Relaxed structures from a DFT study of these cases:
- the reaction Ru(chd)(CO)3 → Ru(chd)(CO)2* + CO (Ru(chd)(CO)3 = tricarbonyl(1,3-cyclohexadiene)ruthenium) at a full inhibitor layer of bis(dimethylamino)dimethylsilane (bound by SiMe2(NMe2)2 + H* → SiC4H12N* + C2H7N; 0.7 per nm²) on methylated amorphous SiO2 (a model of SiOCH), with 2.8 Si-CH3 and 1.4 OH per nm²
- the reaction O-H* + Ru(chd)(CO)3 → O-Ru(CO)3(chd·H)* (Ru(chd)(CO)3 = tricarbonyl(1,3-cyclohexadiene)ruthenium) at a full inhibitor layer of bis(dimethylamino)dimethylsilane (bound by SiMe2(NMe2)2 + H* → SiC4H12N* + C2H7N; 0.7 per nm²) on methylated amorphous SiO2 (a model of SiOCH), with 2.8 Si-CH3 and 1.4 OH per nm²
- the reaction [C4H12NSi]* + Ru(chd)(CO)3 → [C4H12NSi]Ru(chd)(CO)2* + CO (Ru(chd)(CO)3 = tricarbonyl(1,3-cyclohexadiene)ruthenium) at a full inhibitor layer of bis(dimethylamino)dimethylsilane (bound by SiMe2(NMe2)2 + H* → SiC4H12N* + C2H7N; 0.7 per nm²) on methylated amorphous SiO2 (a model of SiOCH), with 2.8 Si-CH3 and 1.4 OH per nm²
- tricarbonyl(1,3-cyclohexadiene)ruthenium adsorbed on a full inhibitor layer of bis(dimethylamino)dimethylsilane (bound by SiMe2(NMe2)2 + H* → SiC4H12N* + C2H7N; 0.7 per nm²) on methylated amorphous SiO2 (a model of SiOCH), with 2.8 Si-CH3 and 1.4 OH per nm²

They can include metastable forms and reference structures, such as a clean host or a free molecule. Learned potentials proposed many of the starting structures, and made any amorphous part.

A slab (C17H39NO59RuSi30), relaxed in r2SCAN+rVV10 with the first 34 atoms held:
147
Lattice="12.0481 0 0 -0.1842 12.0409 0 0 0 30" pbc="T T F"
H 6.495 8.504 6
H 1.397 2.37 6.221
H 5.891 4.253 6.189
H 11.44 11.547 6.236
O 0.269 11.591 6.618
O 0.771 2.226 6.933
O 8.161 3.645 7.092
H 10.633 4.226 7.212
Si 6.606 3.958 7.436
Si 6.571 8.685 7.449
Si 0.771 0.764 7.654
O 7.192 10.182 7.744
H 2.94 4.14 7.884
Si 9.444 3.98 8.027
O 5.941 2.668 8.148
O 7.549 7.546 8.092
O 5.076 8.57 8.086
O 2.237 0.405 8.21
O 6.488 5.182 8.481
O 9.145 0.083 8.704
O 11.695 0.874 8.784
O 9.067 5.368 8.81
O 3.884 10.753 8.875
O 9.703 2.679 8.951
Si 7.654 6.183 8.968
Si 7.948 10.878 9.001
Si 3.326 0.06 9.346
Si 10.2 1.178 9.301
Si 4.285 9.267 9.312
O 8.806 9.659 9.647
O 2.968 8.441 9.835
O 6.863 11.426 10.101
O 5.329 9.28 10.562
O 2.308 11.819 10.685
Si 3.015 4.299 9.329
O 3.017 5.894 9.464
O 4.473 1.164 9.662
Si 5.365 2.515 9.668
O 4.382 3.745 9.99
O 1.801 3.602 10.149
O 7.305 6.468 10.515
Si 2.854 7.022 10.578
O 6.535 2.632 10.804
O 10.326 1.088 10.903
Si 9.203 9.488 11.216
O 1.413 6.786 11.288
O 11.727 3.264 11.54
O 10.675 10.044 11.5
O 4.139 7.031 11.581
Si 1.299 3.314 11.664
O 9.022 7.972 11.717
Si 7.09 11.468 11.715
Si 10.465 2.337 11.922
O 9.037 3.158 11.865
Si 7.679 7.094 11.949
Si 4.972 8.4 11.919
Si 7.574 2.415 12.032
Si 2.01 0.291 12.136
O 7.929 0.85 12.053
O 8.172 10.352 12.099
O 1.966 1.926 12.209
O 0.325 11.822 12.354
O 6.411 7.963 12.52
O 1.695 4.568 12.646
O 5.864 11.266 12.749
Si 1.168 6.117 12.752
Si 11.43 10.608 12.813
O 3.98 9.242 12.875
O 8.014 5.96 13.023
O 0.249 9.34 13.313
O 2.758 11.618 13.252
O 10.757 1.823 13.409
O 11.71 6.121 13.355
O 7.056 2.76 13.53
H 9.221 3.874 13.716
O 1.94 7.169 13.739
O 10.414 11.254 13.918
Si 3.352 10.279 13.958
Si 1.135 8.467 14.354
Si 5.963 11.248 14.414
Si 10.307 0.722 14.507
O 9.185 4.262 14.601
Si 8.52 5.755 14.559
H 7.053 9.117 14.726
H 8.275 10.381 14.739
O 8.745 0.998 14.799
O 6.198 0.733 14.93
Si 7.361 1.865 14.901
Si 11.312 6.456 14.937
O 9.725 6.792 14.95
O 2.26 9.498 14.877
O 4.533 10.698 14.955
H 1.313 2.137 15.088
C 7.268 10.132 15.065
H 2.991 1.584 15.189
H 6.233 5.497 15.399
O 0.082 7.82 15.402
H 11.474 4.115 15.653
C 7.128 6.034 15.717
H 6.898 7.101 15.738
O 11.148 0.984 15.831
C 2.1 1.825 15.778
C 11.824 5.074 16.038
H 4.611 7.764 15.958
H 0.865 5.047 16.125
H 7.237 10.141 16.158
H 2.351 2.686 16.422
H 3.719 5.421 16.392
N 1.678 0.662 16.544
C 7.232 2.774 16.485
H 6.332 3.39 16.524
H 8.098 3.397 16.694
H 7.369 5.736 16.736
C 3.928 7.561 16.775
H 11.608 10.187 16.935
H 3.435 11.966 16.863
H 11.416 5.206 17.043
C 3.428 6.26 17.015
Si 0.049 0.6 17.115
H 7.141 2.027 17.277
C 2.732 0.208 17.438
H 1.535 9.095 17.528
H 4.072 9.501 17.669
C 11.451 10.945 17.706
C 3.576 8.539 17.76
H 0.708 7.006 17.956
H 10.386 10.942 17.957
H 2.221 11.373 17.999
H -0.044 2.881 18.051
H 3.036 0.985 18.159
C 2.644 6.123 18.208
C 2.155 8.587 18.274
C 11.753 1.883 18.419
H 2.386 5.108 18.498
C 1.612 7.179 18.549
O 7.376 8.286 18.514
C 6.377 7.73 18.605
H -0.055 10.638 18.602
H 10.7 1.892 18.713
Ru 4.676 6.868 18.723
C 5.426 5.145 19.091
H 2.117 9.198 19.179
H 0.299 1.701 19.318
O 5.851 4.104 19.319
H 1.323 7.071 19.596
C 4.214 7.379 20.501
O 3.859 7.714 21.537

A slab (C17H39NO59RuSi30), relaxed in r2SCAN+rVV10 with the first 34 atoms held:
147
Lattice="12.0481 0 0 -0.1842 12.0409 0 0 0 30" pbc="T T F"
H 6.495 8.504 6
H 1.397 2.37 6.221
H 5.891 4.253 6.189
H 11.44 11.547 6.236
O 0.269 11.591 6.618
O 0.771 2.226 6.933
O 8.161 3.645 7.092
H 10.633 4.226 7.212
Si 6.606 3.958 7.436
Si 6.571 8.685 7.449
Si 0.771 0.764 7.654
O 7.192 10.182 7.744
H 2.94 4.14 7.884
Si 9.444 3.98 8.027
O 5.941 2.668 8.148
O 7.549 7.546 8.092
O 5.076 8.57 8.086
O 2.237 0.405 8.21
O 6.488 5.182 8.481
O 9.145 0.083 8.704
O 11.695 0.874 8.784
O 9.067 5.368 8.81
O 3.884 10.753 8.875
O 9.703 2.679 8.951
Si 7.654 6.183 8.968
Si 7.948 10.878 9.001
Si 3.326 0.06 9.346
Si 10.2 1.178 9.301
Si 4.285 9.267 9.312
O 8.806 9.659 9.647
O 2.968 8.441 9.835
O 6.863 11.426 10.101
O 5.329 9.28 10.562
O 2.308 11.819 10.685
Si 3.019 4.305 9.328
O 3.034 5.899 9.465
O 4.476 1.162 9.663
Si 5.367 2.514 9.671
O 4.379 3.74 9.992
O 1.792 3.622 10.141
O 7.309 6.463 10.52
Si 2.853 7.024 10.579
O 6.533 2.636 10.816
O 10.325 1.086 10.902
Si 9.199 9.48 11.214
O 1.406 6.779 11.276
O 11.726 3.264 11.542
O 10.676 10.036 11.469
O 4.126 7.042 11.597
Si 1.298 3.324 11.655
O 9.013 7.968 11.729
Si 7.093 11.467 11.715
Si 10.47 2.329 11.927
O 9.044 3.155 11.873
Si 4.957 8.414 11.925
O 7.934 0.849 12.047
Si 7.58 2.413 12.04
Si 7.66 7.099 11.959
Si 2.006 0.308 12.126
O 8.18 10.355 12.1
O 1.975 1.94 12.19
O 0.313 11.852 12.315
O 6.402 7.985 12.515
O 1.691 4.572 12.645
Si 1.162 6.117 12.742
O 3.952 9.29 12.837
Si 11.447 10.613 12.763
O 5.872 11.269 12.756
O 7.963 5.974 13.058
O 0.311 9.361 13.222
O 2.735 11.648 13.264
O 10.77 1.805 13.41
O 11.705 6.119 13.354
O 7.087 2.745 13.551
H 9.257 3.902 13.68
O 1.928 7.176 13.724
Si 3.345 10.304 13.948
O 10.442 11.222 13.896
Si 1.143 8.495 14.303
Si 5.965 11.237 14.421
Si 10.336 0.684 14.495
O 9.251 4.288 14.567
Si 8.535 5.758 14.568
H 8.256 10.309 14.73
O 8.772 0.942 14.784
H 6.992 9.08 14.759
Si 7.403 1.831 14.906
H 2.867 2.01 14.912
H 1.134 2.368 14.938
Si 11.302 6.511 14.918
O 9.717 6.836 14.92
O 2.257 9.513 14.872
O 6.225 0.718 14.951
O 4.476 7.314 15.024
O 4.522 10.714 14.951
C 7.247 10.095 15.073
O 0.054 7.898 15.343
C 2.002 2.162 15.567
H 6.339 5.393 15.607
O 11.175 0.918 15.828
H 11.463 4.228 15.827
C 7.234 5.968 15.839
H 6.964 7.023 15.89
C 11.831 5.213 16.111
C 4.221 7.205 16.136
H 2.206 3.056 16.178
H 0.875 5.182 16.173
H 7.227 10.128 16.166
N 1.778 0.977 16.378
C 7.358 2.718 16.508
H 3.816 0.511 16.607
H 6.454 3.314 16.627
H 8.231 3.344 16.664
H 7.598 5.673 16.825
H 0.216 10.257 16.839
Si 0.214 0.671 17.032
H 11.448 5.449 17.108
C 2.929 0.691 17.223
H 7.339 1.945 17.281
H 1.267 7.956 17.33
H 3.049 9.719 17.401
C -0.094 10.955 17.619
H 2.567 11.837 17.821
H 3.161 1.52 17.908
H 10.918 10.726 17.88
H 11.856 2.892 18.031
O 4.411 4.037 18.038
C 4.233 5.171 18.017
Ru 3.941 7.06 18.021
C 1.969 8.025 18.151
C 2.975 9.042 18.247
C 11.807 1.862 18.393
C 5.678 7.648 18.529
H 0.516 10.761 18.504
H 10.797 1.687 18.771
O 6.696 8.048 18.874
H 1.413 6.138 19.096
C 2.046 7.017 19.14
H 0.45 1.773 19.235
H 4.247 10.182 19.534
C 3.306 9.632 19.601
H 2.541 10.373 19.868
C 3.107 7.17 20.088
C 3.386 8.538 20.677
H 3.286 6.331 20.753
H 4.371 8.531 21.147
H 2.665 8.734 21.479

A slab (C17H39NO59RuSi30), relaxed in r2SCAN+rVV10 with the first 34 atoms held:
147
Lattice="12.0481 0 0 -0.1842 12.0409 0 0 0 30" pbc="T T F"
H 6.495 8.504 6
H 1.397 2.37 6.221
H 5.891 4.253 6.189
H 11.44 11.547 6.236
O 0.269 11.591 6.618
O 0.771 2.226 6.933
O 8.161 3.645 7.092
H 10.633 4.226 7.212
Si 6.606 3.958 7.436
Si 6.571 8.685 7.449
Si 0.771 0.764 7.654
O 7.192 10.182 7.744
H 2.94 4.14 7.884
Si 9.444 3.98 8.027
O 5.941 2.668 8.148
O 7.549 7.546 8.092
O 5.076 8.57 8.086
O 2.237 0.405 8.21
O 6.488 5.182 8.481
O 9.145 0.083 8.704
O 11.695 0.874 8.784
O 9.067 5.368 8.81
O 3.884 10.753 8.875
O 9.703 2.679 8.951
Si 7.654 6.183 8.968
Si 7.948 10.878 9.001
Si 3.326 0.06 9.346
Si 10.2 1.178 9.301
Si 4.285 9.267 9.312
O 8.806 9.659 9.647
O 2.968 8.441 9.835
O 6.863 11.426 10.101
O 5.329 9.28 10.562
O 2.308 11.819 10.685
Si 3.015 4.299 9.33
O 3.017 5.895 9.464
O 4.474 1.163 9.662
Si 5.367 2.514 9.67
O 4.381 3.743 9.991
O 1.798 3.607 10.152
O 7.3 6.471 10.513
Si 2.854 7.022 10.578
O 6.536 2.63 10.809
O 10.324 1.087 10.904
Si 9.206 9.482 11.213
O 1.414 6.786 11.29
O 11.727 3.256 11.548
O 10.684 10.029 11.487
O 4.14 7.03 11.581
Si 1.299 3.313 11.666
O 9.018 7.969 11.719
Si 7.092 11.465 11.714
Si 10.465 2.329 11.934
O 9.039 3.152 11.878
Si 7.669 7.097 11.948
Si 4.967 8.404 11.918
Si 7.574 2.411 12.039
Si 2.012 0.292 12.136
O 7.928 0.846 12.061
O 8.181 10.355 12.094
O 1.975 1.928 12.206
O 0.322 11.833 12.342
O 6.407 7.973 12.519
O 1.686 4.568 12.652
O 5.864 11.255 12.742
Si 1.16 6.117 12.752
Si 11.437 10.609 12.793
O 3.963 9.242 12.864
O 7.985 5.958 13.023
O 11.696 6.131 13.344
O 0.279 9.355 13.29
O 2.755 11.618 13.258
O 10.762 1.814 13.423
O 7.061 2.754 13.54
H 9.2 3.892 13.748
O 1.932 7.164 13.745
O 10.408 11.24 13.894
Si 3.355 10.278 13.959
Si 1.134 8.474 14.347
Si 5.976 11.232 14.408
Si 10.317 0.699 14.512
O 9.151 4.289 14.628
Si 8.484 5.781 14.564
H 8.293 10.375 14.642
O 8.761 1.001 14.822
H 7.076 9.112 14.754
O 6.208 0.719 14.925
Si 7.366 1.855 14.908
Si 11.279 6.485 14.917
O 9.693 6.828 14.922
O 2.268 9.489 14.886
O 4.548 10.678 14.947
H 2.886 2.017 14.951
H 1.157 2.38 15.008
C 7.308 10.14 15.036
H 6.216 5.486 15.433
O 0.054 7.846 15.377
C 2.022 2.115 15.618
H 11.453 4.149 15.643
C 7.093 6.066 15.727
H 6.817 7.123 15.721
O 11.171 0.9 15.84
C 11.762 5.114 16.044
H 3.567 7.267 16.026
H 7.334 10.198 16.126
H 0.796 5.111 16.199
N 1.79 0.863 16.319
H 2.224 2.954 16.306
H 3.842 0.45 16.475
C 7.219 2.765 16.493
H 6.313 3.371 16.524
H 8.075 3.399 16.706
H 3.938 4.878 16.812
H 7.359 5.801 16.75
H 0.186 10.172 16.832
Si 0.231 0.601 17.015
H 11.285 5.241 17.019
C 3.145 6.908 16.957
C 2.952 0.479 17.109
H 7.135 2.015 17.284
C 3.351 5.578 17.396
H 2.635 11.523 17.533
H 2.441 8.811 17.643
C -0.102 10.888 17.604
H 3.155 1.183 17.935
C 2.471 7.755 17.896
H 10.91 10.677 17.883
H 11.961 2.836 17.999
H 0.396 7.272 17.991
O 6.012 9.415 18.105
C 11.9 1.813 18.377
C 5.406 8.473 18.351
H 0.515 10.699 18.486
C 2.865 5.285 18.712
C 1.269 7.23 18.653
H 10.896 1.67 18.784
H 0.733 5.121 18.787
Ru 4.344 6.949 18.796
H 3.157 4.325 19.127
C 5.863 5.838 19.138
H 0.562 1.719 19.203
C 1.512 5.799 19.155
O 6.762 5.155 19.341
H 1.051 7.898 19.488
H 1.456 5.758 20.244
C 3.913 7.444 20.586
O 3.574 7.721 21.645

A slab (C8H31NO56Si30), relaxed in r2SCAN+rVV10 with the first 34 atoms held:
126
Lattice="12.0481 0 0 -0.1842 12.0409 0 0 0 27.5" pbc="T T F"
H 6.495 8.504 6
H 1.397 2.37 6.221
H 5.891 4.253 6.189
H 11.44 11.547 6.235
O 0.269 11.591 6.618
O 0.771 2.226 6.933
O 8.161 3.645 7.092
H 10.633 4.226 7.212
Si 6.606 3.958 7.436
Si 6.571 8.685 7.449
Si 0.771 0.764 7.654
O 7.192 10.182 7.743
H 2.94 4.14 7.884
Si 9.444 3.98 8.027
O 5.941 2.668 8.148
O 7.549 7.546 8.092
O 5.076 8.57 8.086
O 2.237 0.405 8.21
O 6.488 5.182 8.481
O 9.145 0.083 8.704
O 11.695 0.874 8.784
O 9.067 5.368 8.81
O 3.884 10.753 8.875
O 9.703 2.679 8.951
Si 7.654 6.183 8.968
Si 7.948 10.878 9
Si 3.326 0.06 9.347
Si 10.2 1.178 9.301
Si 4.285 9.267 9.312
O 8.806 9.659 9.647
O 2.968 8.441 9.835
O 6.863 11.426 10.101
O 5.329 9.28 10.562
O 2.308 11.819 10.685
Si 3.012 4.3 9.33
O 3.01 5.895 9.465
O 4.473 1.164 9.662
Si 5.364 2.517 9.668
O 4.379 3.745 9.989
O 1.796 3.605 10.149
O 7.306 6.467 10.515
Si 2.85 7.023 10.58
O 6.535 2.637 10.805
O 10.324 1.088 10.904
Si 9.206 9.487 11.214
O 1.41 6.786 11.294
O 11.728 3.257 11.549
O 10.681 10.038 11.49
O 4.138 7.029 11.579
Si 1.3 3.313 11.665
O 9.02 7.973 11.72
Si 7.094 11.469 11.713
Si 10.466 2.33 11.931
O 9.04 3.156 11.877
Si 4.967 8.401 11.917
Si 7.574 2.417 12.033
Si 7.674 7.097 11.95
Si 2.013 0.292 12.136
O 7.929 0.853 12.051
O 8.181 10.359 12.098
O 1.976 1.928 12.203
O 0.324 11.834 12.349
O 6.409 7.969 12.517
O 1.689 4.567 12.649
O 5.866 11.265 12.743
Si 1.161 6.115 12.758
Si 11.441 10.608 12.797
O 3.968 9.245 12.862
O 8 5.966 13.031
O 0.279 9.349 13.288
O 2.756 11.617 13.256
O 10.759 1.813 13.42
O 11.701 6.117 13.364
O 7.055 2.758 13.533
H 9.217 3.892 13.733
O 1.934 7.164 13.746
O 10.42 11.239 13.907
Si 3.353 10.276 13.957
Si 1.139 8.473 14.347
Si 5.967 11.244 14.406
Si 10.304 0.7 14.505
O 9.166 4.278 14.618
Si 8.498 5.771 14.57
H 7.072 9.121 14.71
H 8.287 10.391 14.73
O 8.741 0.984 14.788
O 6.195 0.728 14.93
Si 7.361 1.856 14.896
Si 11.296 6.481 14.939
O 2.268 9.492 14.885
O 4.543 10.687 14.945
H 2.846 1.895 14.962
O 9.706 6.81 14.951
H 1.138 2.344 15.062
C 7.282 10.136 15.052
H 6.229 5.454 15.43
O 0.062 7.851 15.383
C 2.003 2.027 15.648
C 7.097 6.044 15.726
H 6.811 7.097 15.701
H 11.377 4.179 15.805
O 11.115 0.927 15.857
H 0.852 5.047 16.084
C 11.811 5.138 16.085
H 7.243 10.143 16.144
N 1.722 0.777 16.338
H 2.265 2.844 16.341
H 3.758 0.299 16.496
C 7.259 2.753 16.493
H 6.349 3.349 16.565
H 8.121 3.388 16.676
H 7.356 5.795 16.755
H -0.013 10.13 16.802
Si 0.157 0.561 17.03
C 2.866 0.337 17.125
H 11.502 5.375 17.106
H 7.214 1.99 17.274
H 2.515 11.374 17.518
C 11.79 10.847 17.586
H 10.744 10.689 17.864
H 3.084 1.013 17.969
H 11.973 2.784 18.078
C 11.859 1.753 18.42
H 0.348 10.608 18.462
H 10.842 1.64 18.803
H 0.499 1.6 19.255

A slab (C16H39NO58RuSi30), relaxed in r2SCAN+rVV10 with the first 34 atoms held:
145
Lattice="12.0481 0 0 -0.1842 12.0409 0 0 0 30" pbc="T T F"
H 6.495 8.504 6
H 1.397 2.37 6.221
H 5.891 4.253 6.189
H 11.44 11.547 6.235
O 0.269 11.591 6.618
O 0.771 2.226 6.933
O 8.161 3.645 7.092
H 10.633 4.226 7.212
Si 6.606 3.958 7.436
Si 6.571 8.685 7.449
Si 0.771 0.764 7.654
O 7.192 10.182 7.744
H 2.94 4.14 7.884
Si 9.444 3.98 8.027
O 5.941 2.668 8.148
O 7.549 7.546 8.092
O 5.076 8.57 8.086
O 2.237 0.405 8.21
O 6.488 5.182 8.481
O 9.145 0.083 8.704
O 11.695 0.874 8.784
O 9.067 5.368 8.81
O 3.884 10.753 8.875
O 9.703 2.679 8.951
Si 7.654 6.183 8.968
Si 7.948 10.878 9.001
Si 3.326 0.06 9.346
Si 10.2 1.178 9.301
Si 4.285 9.267 9.312
O 8.806 9.659 9.647
O 2.968 8.441 9.835
O 6.863 11.426 10.101
O 5.329 9.28 10.562
O 2.308 11.819 10.685
Si 3.003 4.288 9.334
O 2.925 5.875 9.541
O 4.47 1.171 9.666
Si 5.369 2.521 9.676
O 4.384 3.758 9.986
O 1.799 3.518 10.106
O 7.268 6.464 10.507
Si 2.822 7.044 10.622
O 6.532 2.642 10.83
O 10.336 1.078 10.899
Si 9.195 9.457 11.214
O 1.404 6.86 11.403
O 11.723 3.269 11.53
O 10.693 9.941 11.49
Si 1.292 3.29 11.626
O 4.121 7.054 11.607
O 8.98 7.942 11.711
Si 7.107 11.475 11.715
Si 10.484 2.315 11.929
O 9.066 3.153 11.872
Si 7.619 7.095 11.946
Si 4.954 8.427 11.927
O 7.958 0.855 12.036
Si 7.598 2.417 12.044
Si 1.989 0.282 12.126
O 8.194 10.359 12.094
O 1.94 1.915 12.219
O 0.31 11.784 12.286
O 6.392 8.007 12.52
O 1.735 4.559 12.565
Si 1.203 6.08 12.824
Si 11.479 10.532 12.767
O 5.884 11.307 12.755
O 3.972 9.288 12.872
O 7.848 5.952 13.04
O 0.381 9.3 13.23
O 2.711 11.633 13.27
O 10.825 1.769 13.395
O 11.8 5.997 13.526
O 7.14 2.747 13.566
H 9.283 4.012 13.621
O 2.004 7.099 13.851
O 10.479 11.168 13.891
Si 3.365 10.319 13.969
H 3.1 3.546 14.112
Si 1.19 8.465 14.367
Si 5.988 11.277 14.426
Si 10.409 0.643 14.483
O 9.267 4.386 14.513
Si 8.543 5.853 14.511
O 9.697 7.01 14.639
H 7.09 9.131 14.641
O 8.851 0.932 14.791
H 8.289 10.418 14.75
Si 7.492 1.838 14.92
O 2.304 9.496 14.894
O 4.525 10.812 14.943
O 6.298 0.748 14.979
Si 11.221 6.573 14.98
C 7.281 10.128 15.035
H 5.323 4.152 15.067
C 3.188 3.793 15.16
O 0.055 7.912 15.37
H 1.089 3.778 15.506
H 1.763 0.287 15.661
C 4.432 4.19 15.68
O 11.319 0.849 15.784
H 6.44 5.683 15.786
Ru 3.157 5.945 15.851
C 7.427 6.106 15.935
C 4.392 7.336 15.857
C 2.048 3.948 15.986
O 5.121 8.223 15.969
H 7.311 7.175 16.11
H 7.214 10.073 16.125
H 11.064 4.401 16.157
C 11.227 5.44 16.434
C 7.54 2.742 16.514
H 6.726 3.451 16.64
C 2.171 0.162 16.664
H 8.489 3.257 16.652
H 11.035 9.95 16.699
H 2.443 11.21 16.741
H 2.975 0.902 16.783
H 7.865 5.665 16.833
C 4.343 4.688 17.042
H 0.095 5.523 17.008
H 10.401 5.747 17.084
C 2.179 6.81 17.192
H 9.501 10.648 17.224
Si 11.503 0.295 17.333
H 7.435 1.985 17.296
C 10.577 10.63 17.421
C 2.117 3.609 17.464
H 5.238 5.134 17.466
H 1.831 2.562 17.603
N 1.136 0.36 17.659
C 3.518 3.884 18.028
H 1.371 4.191 18.01
H 4.045 2.945 18.237
O 1.724 7.228 18.168
H 9.537 1.433 18.289
H 10.966 2.474 18.348
H 10.722 10.197 18.415
C 10.611 1.45 18.485
C 1.63 0.174 19.008
H 3.455 4.423 18.976
H 2.425 0.899 19.231
H 1.863 11.209 19.158
H 10.75 1.185 19.535
H 0.836 0.322 19.74

A slab (C8H31NO56Si30), relaxed in r2SCAN+rVV10 with the first 34 atoms held:
126
Lattice="12.0481 0 0 -0.1842 12.0409 0 0 0 27.5" pbc="T T F"
H 6.495 8.504 6
H 1.397 2.37 6.221
H 5.891 4.253 6.189
H 11.44 11.547 6.235
O 0.269 11.591 6.618
O 0.771 2.226 6.933
O 8.161 3.645 7.092
H 10.633 4.226 7.212
Si 6.606 3.958 7.436
Si 6.571 8.685 7.449
Si 0.771 0.764 7.654
O 7.192 10.182 7.743
H 2.94 4.14 7.884
Si 9.444 3.98 8.027
O 5.941 2.668 8.148
O 7.549 7.546 8.092
O 5.076 8.57 8.086
O 2.237 0.405 8.21
O 6.488 5.182 8.481
O 9.145 0.083 8.704
O 11.695 0.874 8.784
O 9.067 5.368 8.81
O 3.884 10.753 8.875
O 9.703 2.679 8.951
Si 7.654 6.183 8.968
Si 7.948 10.878 9
Si 3.326 0.06 9.347
Si 10.2 1.178 9.301
Si 4.285 9.267 9.312
O 8.806 9.659 9.647
O 2.968 8.441 9.835
O 6.863 11.426 10.101
O 5.329 9.28 10.562
O 2.308 11.819 10.685
Si 3.017 4.299 9.33
O 3.013 5.894 9.468
O 4.472 1.164 9.662
Si 5.367 2.514 9.67
O 4.386 3.746 9.989
O 1.804 3.598 10.149
O 7.305 6.463 10.516
Si 2.848 7.024 10.58
O 6.532 2.623 10.816
O 10.322 1.087 10.902
Si 9.201 9.482 11.214
O 1.404 6.792 11.286
O 11.725 3.264 11.528
O 10.676 10.032 11.485
O 4.132 7.034 11.585
Si 1.295 3.316 11.662
O 9.019 7.967 11.718
Si 7.092 11.468 11.715
Si 10.463 2.34 11.917
O 9.036 3.161 11.856
Si 4.969 8.401 11.918
Si 7.58 2.411 12.039
Si 7.675 7.09 11.951
Si 2.003 0.296 12.131
O 7.936 0.846 12.066
O 8.171 10.348 12.098
O 1.965 1.931 12.212
O 0.312 11.837 12.331
O 6.408 7.963 12.517
O 1.68 4.575 12.641
Si 1.152 6.122 12.749
O 5.862 11.269 12.745
Si 11.429 10.614 12.789
O 3.978 9.249 12.87
O 8.003 5.961 13.034
O 0.273 9.363 13.29
O 2.734 11.617 13.259
O 10.752 1.832 13.405
O 11.693 6.128 13.356
O 7.088 2.755 13.546
O 1.927 7.171 13.737
H 9.226 3.885 13.76
O 10.403 11.252 13.888
Si 3.354 10.282 13.956
Si 1.132 8.479 14.342
Si 5.966 11.246 14.41
Si 10.346 0.719 14.505
O 9.171 4.283 14.638
Si 8.498 5.773 14.576
H 7.082 9.115 14.681
H 8.279 10.4 14.75
O 6.239 0.725 14.935
O 8.795 1.014 14.86
Si 7.394 1.861 14.917
Si 11.295 6.484 14.935
O 2.265 9.495 14.88
O 4.529 10.719 14.95
O 9.705 6.813 14.956
C 7.272 10.124 15.049
H 6.229 5.455 15.43
O 0.06 7.854 15.38
C 7.092 6.054 15.722
H 6.799 7.105 15.681
O 11.284 0.924 15.773
H 11.466 4.161 15.752
H 2.81 0.89 15.922
H 0.88 5.108 16.094
C 11.836 5.137 16.066
H 7.216 10.108 16.14
C 7.231 2.771 16.502
H 6.322 3.372 16.526
H 8.086 3.405 16.72
H 2.075 11.425 16.678
H 7.346 5.822 16.757
H 0.1 10.254 16.803
C 2.512 0.425 16.874
H 2.054 3.063 16.938
H 11.49 5.331 17.084
Si 11.836 0.599 17.3
H 7.144 2.017 17.287
H 10.502 10.469 17.362
H 3.391 0.435 17.529
N 1.403 1.124 17.501
C 11.532 10.799 17.52
C 1.75 2.492 17.828
H 10.655 2.589 18.192
H 0.909 3.01 18.288
H 9.705 1.124 18.385
C 10.716 1.531 18.456
H 2.588 2.514 18.536
H 11.837 10.491 18.522
H 11.038 1.454 19.496
